Relaxed surfaces of ZnBeO2 (Pna21)

Miller indices refer to the conventional cell with roughly a = 5.0 Å, b = 6.0 Å, c = 4.8 Å. A slab's termination, or an adsorbate's site, needn't be the most stable one. Unless it was free, the lattice is the bulk crystal's, which may come from another functional.

A (100) slab (12 Be, 24 O and 12 Zn atoms), relaxed in r2SCAN+rVV10:
48
Lattice="4.7766 0 0 0 5.9621 0 0 0 27.6434" pbc="T T F"
O 4.343 5.061 7.047
O 3.98 2.419 7.323
Zn 2.491 5.158 7.254
Be 2.503 2.266 7.539
O 1.626 3.535 7.792
Be 4.747 3.723 7.825
Zn 4.749 0.769 7.868
O 1.938 0.892 8.062
O 4.331 3.889 9.527
Be 2.392 0.732 9.721
Zn 2.373 3.732 9.679
O 4.011 0.568 9.778
O 1.623 5.397 10.316
Be 4.754 5.221 10.394
Zn 4.74 2.229 10.48
O 1.939 2.058 10.598
O 4.327 5.058 12.016
Zn 2.362 5.238 12.135
Be 2.376 2.236 12.213
O 4.01 2.413 12.306
O 1.622 3.557 12.814
Be 4.76 3.733 12.912
Zn 4.745 0.742 13.015
O 1.938 0.923 13.123
O 4.326 3.904 14.52
Zn 2.357 3.723 14.628
Be 2.372 0.752 14.732
O 4.01 0.576 14.829
O 1.621 5.394 15.338
Be 4.764 5.217 15.431
Zn 4.75 2.257 15.509
O 1.938 2.077 15.627
O 4.328 5.039 17.045
Be 2.365 2.24 17.249
Zn 2.352 5.21 17.163
O 4.011 2.416 17.328
O 1.622 3.549 17.865
Be 0.004 3.713 17.922
Zn 4.761 0.751 17.965
O 1.943 0.908 18.116
O 4.327 3.873 19.581
Be 2.358 0.742 19.819
Zn 2.361 3.75 19.775
O 4.014 0.554 19.851
Be 0.115 5.247 20.104
O 1.592 5.4 20.321
Zn 0.103 2.176 20.389
O 1.955 2.08 20.597

A (320) slab (28 Be, 56 O and 28 Zn atoms), relaxed in r2SCAN+rVV10:
112
Lattice="4.7766 0 0 0 20.5286 0 0 0 23.1717" pbc="T T F"
O 1.575 20.026 6.978
O 4.306 18.376 7.075
O 1.555 4.423 7.203
O 4.326 13.046 7.208
O 1.962 15.171 7.249
Zn 2.438 18.377 7.218
O 3.947 3.247 7.297
Zn 2.473 13.324 7.325
Be 0.059 4.488 7.443
O 3.962 8.063 7.439
Zn 0.071 9.716 7.383
O 1.94 9.786 7.423
Zn 0.121 14.83 7.384
Be 0.139 19.758 7.385
Be 2.444 3.235 7.529
Be 2.475 8.352 7.571
O 1.607 7.357 8.429
Zn 2.355 0.355 8.505
Zn 2.357 5.57 8.523
O 4.325 5.616 8.464
O 4.317 0.14 8.57
Zn 4.738 2.062 8.593
Be 4.742 7.211 8.553
O 1.633 12.155 8.608
Be 4.765 12.326 8.598
O 1.928 2.267 8.686
Be 2.38 10.707 8.685
O 4.024 10.877 8.709
Be 2.378 15.787 8.705
Zn 4.763 17.446 8.707
O 4.012 15.663 8.898
O 1.948 17.374 8.855
O 1.62 14.945 9.919
O 4.332 13.237 9.974
O 1.622 19.788 10.022
O 4.32 7.847 10.104
Zn 2.352 8.058 10.146
Be 4.762 14.83 10.113
Be 4.764 19.981 10.054
Be 2.38 2.952 10.168
Zn 4.754 4.652 10.155
Zn 4.748 9.778 10.184
O 1.943 9.996 10.18
Zn 2.361 13.139 10.154
Be 2.375 18.34 10.158
O 4.011 18.537 10.178
O 4.02 2.838 10.306
O 1.95 4.561 10.278
O 4.33 0.404 11.34
O 1.625 2.107 11.337
Zn 2.36 0.298 11.502
Be 4.763 2 11.494
O 1.612 6.925 11.537
Be 2.365 5.471 11.62
O 4 5.687 11.634
Be 4.753 7.141 11.551
O 4.323 15.499 11.568
Zn 2.357 15.713 11.557
Zn 4.745 17.427 11.615
O 1.935 17.641 11.604
Be 2.375 10.611 11.678
Zn 4.748 12.313 11.67
O 4.013 10.504 11.834
O 1.942 12.207 11.832
O 4.338 8.051 12.893
O 1.631 9.774 12.866
O 4.332 2.615 12.992
Zn 2.36 2.833 12.987
Zn 4.74 4.554 13.025
Zn 2.366 7.959 13.017
Be 4.768 9.659 13.004
O 1.622 14.603 12.994
Be 4.763 14.8 13.014
Zn 4.749 20.001 13.018
O 1.931 4.764 13.068
Be 2.376 13.159 13.118
O 4.01 13.351 13.15
Be 2.374 18.31 13.058
O 1.944 19.903 13.197
O 4.009 18.195 13.253
O 4.336 15.766 14.317
O 1.624 17.477 14.273
O 1.636 1.734 14.462
Be 4.769 1.904 14.487
O 4.317 10.345 14.485
Zn 2.374 15.694 14.465
Be 4.767 17.353 14.467
Be 2.377 0.286 14.574
O 4.021 0.456 14.563
Be 2.354 5.4 14.619
Zn 4.746 7.041 14.648
Zn 2.349 10.549 14.579
O 1.929 12.471 14.601
O 3.995 5.254 14.743
O 1.937 6.995 14.707
Zn 4.743 12.256 14.666
Be 0.087 4.259 15.601
Be 0.056 9.376 15.642
O 4.328 2.825 15.749
O 1.573 4.549 15.732
Be 2.447 8.123 15.729
Zn 2.46 2.895 15.789
Be 2.527 13.382 15.787
Zn 2.509 18.309 15.787
Zn 0.084 19.816 15.847
O 1.559 9.364 15.875
O 4.351 17.969 15.923
O 3.944 8.189 15.969
Zn 0.05 14.763 15.954
O 1.937 20.094 15.964
O 1.918 14.764 16.097
O 3.964 13.114 16.193

A (210) slab (20 Be, 40 O and 20 Zn atoms), relaxed in r2SCAN+rVV10 with the first 27 atoms held:
80
Lattice="4.7766 0 0 0 12.9446 0 0 0 25.0399" pbc="T T F"
Be 4.772 3.373 10.53
Be 2.384 6.821 11.031
O 4.021 7.02 11.056
O 1.633 8.274 11.084
Be 4.772 8.473 11.109
Be 2.384 11.921 11.61
Zn 4.757 0.674 11.771
O 4.021 11.8 11.771
O 1.95 0.548 11.937
O 4.338 3.842 12.075
Zn 2.369 4.05 12.1
Zn 4.757 5.752 12.36
O 1.95 5.96 12.385
O 4.338 9.254 12.523
Zn 2.369 9.127 12.69
O 1.633 10.946 12.69
Be 4.772 10.825 12.85
Be 2.384 1.328 13.351
O 4.021 1.528 13.376
O 1.633 2.781 13.405
Be 4.772 2.981 13.43
Be 2.384 6.429 13.93
O 4.021 6.307 14.091
Zn 4.757 8.127 14.091
O 1.95 8 14.257
O 4.338 11.294 14.395
Zn 2.369 11.502 14.42
O 3.981 9.811 7.116
Be 2.495 10.065 7.284
Zn 0.081 11.455 7.28
O 1.951 11.508 7.327
O 4.34 1.921 7.451
Zn 2.486 2.178 7.609
Zn 0.13 3.677 7.846
O 1.976 4.022 7.752
O 4.331 7.262 7.93
O 1.632 8.948 8.002
Zn 2.464 7.216 8.131
Be 4.749 8.795 8.104
O 1.648 0.845 8.728
Be 0.002 1.027 8.735
Be 2.395 12.333 8.652
O 4.039 12.514 8.694
Be 2.395 4.476 9.266
O 4.032 4.352 9.438
Zn 4.772 6.177 9.438
O 1.957 6.041 9.605
O 4.338 9.348 9.757
Zn 2.367 9.548 9.81
Zn 4.756 11.249 10.049
O 1.956 11.467 10.061
O 4.343 1.795 10.205
Zn 2.369 1.667 10.377
O 1.638 3.494 10.372
Zn 4.761 0.263 14.639
O 1.949 0.466 14.704
O 4.351 3.748 14.87
Zn 2.379 3.653 14.985
O 1.639 5.462 15.027
Be 0.009 5.327 15.147
Be 2.381 8.764 15.707
O 4.02 8.974 15.703
O 1.64 10.234 15.745
Be 0 10.418 15.789
Be 2.371 0.922 16.312
O 4.012 0.765 16.421
Zn 4.765 2.551 16.502
O 1.955 2.497 16.561
O 4.332 5.864 16.738
Zn 2.362 6.057 16.85
Zn 0.098 7.725 16.857
O 1.955 7.917 17.003
Zn 2.468 11.236 17.195
O 4.338 11.182 17.154
Be 0.101 12.624 17.165
O 1.589 12.892 17.322
Be 2.467 3.503 17.698
Be 0.081 4.755 17.757
O 3.964 3.544 17.944
O 1.58 4.713 17.991

A (120) slab (16 Be, 32 O and 16 Zn atoms), relaxed in r2SCAN+rVV10:
64
Lattice="4.7766 0 0 0 11.7067 0 0 0 22.956" pbc="T T F"
O 1.586 11.626 7.024
O 1.953 3.13 7.166
O 1.559 8.498 7.32
Zn 0.127 2.903 7.445
Zn 0.101 5.902 7.448
O 1.953 5.854 7.472
Be 0.099 8.737 7.537
Be 0.176 11.583 7.515
Zn 2.368 1.405 7.901
Zn 2.363 10.12 7.884
O 4.32 10.179 7.88
Be 2.367 4.415 8.037
Be 2.339 7.309 8.02
O 3.991 7.521 7.975
O 4.308 1.191 8.123
O 4.02 4.388 8.276
O 1.61 4.254 9.564
O 1.927 7.44 9.715
O 1.611 1.157 9.81
Be 4.765 1.335 9.777
Be 4.765 4.256 9.779
Zn 4.746 7.255 9.855
Zn 4.768 10.206 9.874
O 1.945 10.195 9.953
O 4.32 2.798 10.411
O 4 0.14 10.559
Zn 2.349 2.776 10.591
Zn 2.344 5.731 10.573
Be 2.356 8.747 10.623
Be 2.36 11.664 10.61
O 4.311 5.549 10.713
O 3.993 8.727 10.863
O 1.604 8.614 12.093
O 1.923 0.085 12.243
Be 4.748 5.677 12.346
Be 4.745 8.593 12.333
Zn 4.737 2.857 12.365
O 1.612 5.493 12.397
Zn 4.732 11.61 12.383
O 1.932 2.835 12.545
O 4.333 7.145 13.003
O 3.999 4.477 13.146
Zn 2.379 7.135 13.082
Zn 2.358 10.086 13.101
Be 2.377 1.378 13.177
Be 2.377 4.299 13.179
O 4.315 9.901 13.24
O 3.998 1.38 13.392
O 1.632 1.246 14.68
O 1.919 4.443 14.833
Be 4.756 1.219 14.919
Be 4.727 10.032 14.936
O 1.603 9.819 14.981
Zn 4.756 4.229 15.055
O 1.932 7.161 15.076
Zn 4.752 7.221 15.072
Be 2.564 5.757 15.441
Be 2.487 8.604 15.419
Zn 2.515 2.731 15.511
Zn 2.489 11.439 15.508
O 4.341 11.486 15.484
O 3.948 8.843 15.636
O 4.341 2.504 15.79
O 3.974 5.715 15.932

A (010) slab (8 Be, 16 O and 8 Zn atoms), relaxed in r2SCAN+rVV10:
32
Lattice="4.7766 0 0 0 5.0374 0 0 0 24.7132" pbc="T T F"
O 1.942 3.077 7.01
Zn 0.085 3.135 7.268
O 3.961 4.784 7.346
Be 2.476 4.457 7.429
O 1.606 0.25 8.453
Be 4.738 0.386 8.602
Zn 2.381 2.028 8.581
O 4.335 1.982 8.79
O 4.327 4.497 9.964
Be 4.767 2.885 10.123
Zn 2.356 4.581 10.167
O 1.628 2.772 10.281
O 4.012 2.269 11.434
Zn 4.747 0.463 11.605
Be 2.375 2.168 11.601
O 1.939 0.567 11.792
O 1.939 3.085 12.922
Zn 4.747 2.982 13.108
Be 2.375 4.687 13.112
O 4.012 4.788 13.279
O 1.628 0.253 14.432
Zn 2.356 2.062 14.546
Be 4.767 0.367 14.59
O 4.327 1.979 14.749
O 4.335 4.501 15.923
Be 4.738 2.905 16.111
Zn 2.381 4.547 16.132
O 1.606 2.768 16.26
Be 2.476 1.938 17.285
Zn 0.085 0.616 17.445
O 3.961 2.265 17.367
O 1.942 0.559 17.703

A (110) slab (12 Be, 24 O and 12 Zn atoms), relaxed in r2SCAN+rVV10 with the first 19 atoms held:
48
Lattice="4.7766 0 0 0 7.8053 0 0 0 25.1261" pbc="T T F"
O 4.021 6.773 10.46
Be 4.772 3.4 10.818
O 1.633 3.202 10.853
Be 2.384 1.799 11.234
O 4.021 1.997 11.198
O 1.633 6.231 11.591
Be 4.772 6.163 11.78
O 4.338 4.566 11.935
Zn 2.369 4.494 12.132
Zn 4.757 1.173 12.821
O 1.95 1.379 12.783
O 4.338 7.07 13.116
Zn 2.369 7.276 13.079
Zn 4.757 3.956 13.767
O 1.95 3.884 13.964
Be 2.384 2.286 14.119
O 4.021 2.219 14.308
O 1.633 6.453 14.701
Be 4.772 6.651 14.666
O 1.567 7.716 7.08
Be 0.079 0.028 7.305
O 3.958 6.602 7.424
Be 2.455 6.626 7.649
O 1.592 3.024 7.783
Zn 2.374 1.33 8.091
O 4.333 1.346 8.084
Be 0.175 2.789 8.217
Zn 4.756 5.7 8.921
O 1.937 5.922 8.976
Zn 2.372 4.019 9.2
O 4.325 3.806 9.259
Zn 0.004 0.681 9.974
O 1.962 0.648 10.086
Be 2.384 6.864 10.291
Be 2.395 5.063 15.055
O 4.026 5.237 15.066
O 1.636 1.71 15.455
Be 4.773 1.628 15.653
O 4.35 0.028 15.774
Zn 2.394 7.789 15.948
O 1.936 4.638 16.67
Zn 2.517 2.801 16.767
Zn 4.759 4.38 16.806
O 4.354 2.488 16.949
Zn 0.067 7.133 17.557
Be 2.548 5.756 17.662
O 1.933 7.165 17.713
O 3.981 5.563 18.101

A (100) slab (16 Be, 32 O and 16 Zn atoms), relaxed in r2SCAN+rVV10 with the first 22 atoms held:
64
Lattice="4.7766 0 0 0 5.9621 0 0 0 32.6807" pbc="T T F"
Be 4.772 3.727 12.92
Zn 4.757 0.733 13.013
O 1.95 0.915 13.117
O 4.338 3.896 14.526
Zn 2.369 3.715 14.63
Be 2.384 0.746 14.723
O 4.021 0.572 14.824
O 1.633 5.39 15.338
Be 4.772 5.216 15.439
Zn 4.757 2.248 15.532
O 1.95 2.066 15.636
O 4.338 5.047 17.045
Zn 2.369 5.229 17.149
Be 2.384 2.235 17.242
O 4.021 2.409 17.343
O 1.633 3.553 17.857
Be 4.772 3.727 17.958
Zn 4.757 0.733 18.05
O 1.95 0.915 18.155
O 4.338 3.896 19.563
Zn 2.369 3.715 19.668
Be 2.384 0.746 19.761
O 4.353 5.057 7.048
O 3.99 2.413 7.323
Zn 2.5 5.154 7.253
Be 2.513 2.262 7.538
O 1.636 3.53 7.79
Be 4.756 3.717 7.824
Zn 4.759 0.764 7.874
O 1.949 0.888 8.064
O 4.342 3.884 9.528
Be 2.403 0.727 9.722
Zn 2.383 3.728 9.675
O 4.022 0.563 9.781
O 1.634 5.392 10.316
Be 4.765 5.214 10.395
Zn 4.751 2.225 10.484
O 1.951 2.054 10.599
O 4.339 5.049 12.017
Zn 2.375 5.228 12.132
Be 2.389 2.23 12.212
O 4.022 2.407 12.308
O 1.634 3.549 12.819
O 4.022 0.568 19.862
O 1.633 5.388 20.372
Zn 4.763 2.247 20.548
Be 0 5.211 20.469
O 1.951 2.068 20.663
O 4.339 5.035 22.082
Zn 2.363 5.206 22.197
Be 2.376 2.233 22.285
O 4.022 2.411 22.365
O 1.633 3.544 22.9
Zn 4.771 0.747 23.005
Be 0.014 3.708 22.958
O 1.953 0.903 23.152
O 4.337 3.869 24.617
Zn 2.37 3.745 24.807
O 4.024 0.549 24.89
Be 2.368 0.736 24.856
Be 0.124 5.243 25.142
Zn 0.112 2.173 25.428
O 1.602 5.394 25.358
O 1.964 2.076 25.632
